Relaxed crystal structures

Ag13OsO6 (Fm-3c), relaxed in r2SCAN:
{"group": "Fm-3c", "cell": {"a": 13.202}, "sites": [["Ag", "8b", 0, 0, 0], ["Ag", "96i", 0, 0.1142, 0.1783], ["Os", "8a", 0.25, 0.25, 0.25], ["O", "48f", 0.1063, 0.25, 0.25]]}

AgOsO3 (Fd-3m), relaxed in r2SCAN:
{"group": "Fd-3m", "origin": 2, "cell": {"a": 10.174}, "sites": [["Os", "16c", 0, 0, 0], ["Ag", "16d", 0.5, 0.5, 0.5], ["O", "48f", 0.3199, 0.125, 0.125]]}

AgOsO3 (Fd-3m), relaxed in PBEsol:
{"group": "Fd-3m", "origin": 2, "cell": {"a": 10.107}, "sites": [["Os", "16c", 0, 0, 0], ["Ag", "16d", 0.5, 0.5, 0.5], ["O", "48f", 0.3191, 0.125, 0.125]]}

Ag3O2 (R-3m), relaxed in r2SCAN:
{"group": "R-3m", "cell": {"a": 6.507, "c": 6.747}, "sites": [["Ag", "9e", 0.5, 0, 0], ["O", "6c", 0, 0, 0.22]]}

Ag3O (R-3c), relaxed in r2SCAN:
{"group": "R-3c", "cell": {"a": 5.577, "c": 14.068}, "sites": [["Ag", "18e", 0.2939, 0, 0.25], ["O", "6b", 0, 0, 0]]}

Ag2Os3O9 (Im-3), relaxed in r2SCAN:
{"group": "Im-3", "cell": {"a": 9.21}, "sites": [["Os", "12e", 0.8635, 0, 0.5], ["O", "12d", 0.3401, 0, 0], ["O", "24g", 0, 0.3544, 0.2905], ["Ag", "8c", 0.25, 0.25, 0.25]]}

Ag16O5 (P-42m), relaxed in r2SCAN:
{"group": "P-42m", "cell": {"a": 4.325, "c": 19.481}, "sites": [["Ag", "4n", 0.2504, 0.2504, 0.0714], ["Ag", "4n", 0.2498, 0.2498, 0.7854], ["Ag", "4n", 0.2761, 0.2761, 0.3546], ["Ag", "4n", 0.247, 0.247, 0.548], ["O", "1a", 0, 0, 0], ["O", "2h", 0.5, 0.5, 0.1431], ["O", "2g", 0, 0, 0.2852]]}

Ag28O9 (P-42m), relaxed in r2SCAN:
{"group": "P-42m", "cell": {"a": 4.35, "c": 34.088}, "sites": [["Ag", "4n", 0.25, 0.25, 0.0406], ["Ag", "4n", 0.25, 0.25, 0.8783], ["Ag", "4n", 0.2505, 0.2505, 0.2028], ["Ag", "4n", 0.2499, 0.2499, 0.716], ["Ag", "4n", 0.2765, 0.2765, 0.3631], ["Ag", "4n", 0.2477, 0.2477, 0.5816], ["Ag", "4n", 0.2494, 0.2494, 0.4728], ["O", "1a", 0, 0, 0], ["O", "2h", 0.5, 0.5, 0.0812], ["O", "2g", 0, 0, 0.1623], ["O", "2h", 0.5, 0.5, 0.2435], ["O", "2g", 0, 0, 0.3239]]}

Ag44O15 (P-42m), relaxed in r2SCAN:
{"group": "P-42m", "cell": {"a": 4.463, "c": 52.096}, "sites": [["Ag", "4n", 0.25, 0.25, 0.0255], ["Ag", "4n", 0.25, 0.25, 0.9234], ["Ag", "4n", 0.25, 0.25, 0.1277], ["Ag", "4n", 0.25, 0.25, 0.8212], ["Ag", "4n", 0.25, 0.25, 0.2298], ["Ag", "4n", 0.2493, 0.2493, 0.7192], ["Ag", "4n", 0.2496, 0.2496, 0.332], ["Ag", "4n", 0.2174, 0.2174, 0.6193], ["Ag", "4n", 0.2553, 0.2553, 0.4155], ["Ag", "4n", 0.2494, 0.2494, 0.5507], ["Ag", "4n", 0.2502, 0.2502, 0.4831], ["O", "1a", 0, 0, 0], ["O", "2h", 0.5, 0.5, 0.0511], ["O", "2g", 0, 0, 0.1022], ["O", "2h", 0.5, 0.5, 0.1532], ["O", "2g", 0, 0, 0.2043], ["O", "2h", 0.5, 0.5, 0.2554], ["O", "2g", 0, 0, 0.3064], ["O", "2h", 0.5, 0.5, 0.357]]}

Ag44O15 (P2/m), relaxed in r2SCAN:
{"group": "P2/m", "cell": {"a": 5.328, "b": 33.882, "c": 4.966, "beta": 89.95}, "sites": [["Ag", "2m", 0.3112, 0, 0.2794], ["Ag", "4o", 0.8446, 0.0423, 0.2792], ["Ag", "4o", 0.3447, 0.0938, 0.2791], ["Ag", "4o", 0.811, 0.1361, 0.2792], ["Ag", "4o", 0.3443, 0.1784, 0.2795], ["Ag", "4o", 0.8447, 0.2299, 0.279], ["Ag", "4o", 0.3109, 0.2721, 0.2791], ["Ag", "4o", 0.844, 0.3146, 0.28], ["Ag", "4o", 0.3449, 0.3659, 0.2784], ["Ag", "4o", 0.8104, 0.4083, 0.2817], ["Ag", "4o", 0.3437, 0.4514, 0.2772], ["Ag", "2n", 0.8343, 0.5, 0.2923], ["O", "2j", 0.5, 0.0454, 0], ["O", "2i", 0, 0.0907, 0], ["O", "2i", 0, 0.1813, 0], ["O", "2j", 0.5, 0.2266, 0], ["O", "2j", 0.5, 0.3172, 0], ["O", "2i", 0, 0.3622, 0], ["O", "2i", 0, 0.4512, 0], ["O", "1e", 0.5, 0.5, 0]]}

Ag44O15 (P-42m), relaxed in r2SCAN:
{"group": "P-42m", "cell": {"a": 4.573, "c": 48.695}, "sites": [["Ag", "4n", 0.2529, 0.2529, 0.026], ["Ag", "4n", 0.2101, 0.2101, 0.9261], ["Ag", "4n", 0.2108, 0.2108, 0.1136], ["Ag", "4n", 0.25, 0.25, 0.8386], ["Ag", "4n", 0.2892, 0.2892, 0.2093], ["Ag", "4n", 0.2892, 0.2892, 0.751], ["Ag", "4n", 0.25, 0.25, 0.2969], ["Ag", "4n", 0.2108, 0.2108, 0.6553], ["Ag", "4n", 0.2108, 0.2108, 0.3844], ["Ag", "4n", 0.25, 0.25, 0.5677], ["Ag", "4n", 0.2892, 0.2892, 0.4801], ["O", "1a", 0, 0, 0], ["O", "2h", 0.5, 0.5, 0.0526], ["O", "2h", 0.5, 0.5, 0.1352], ["O", "2g", 0, 0, 0.1877], ["O", "2g", 0, 0, 0.2706], ["O", "2h", 0.5, 0.5, 0.3231], ["O", "2h", 0.5, 0.5, 0.406], ["O", "2g", 0, 0, 0.4586]]}
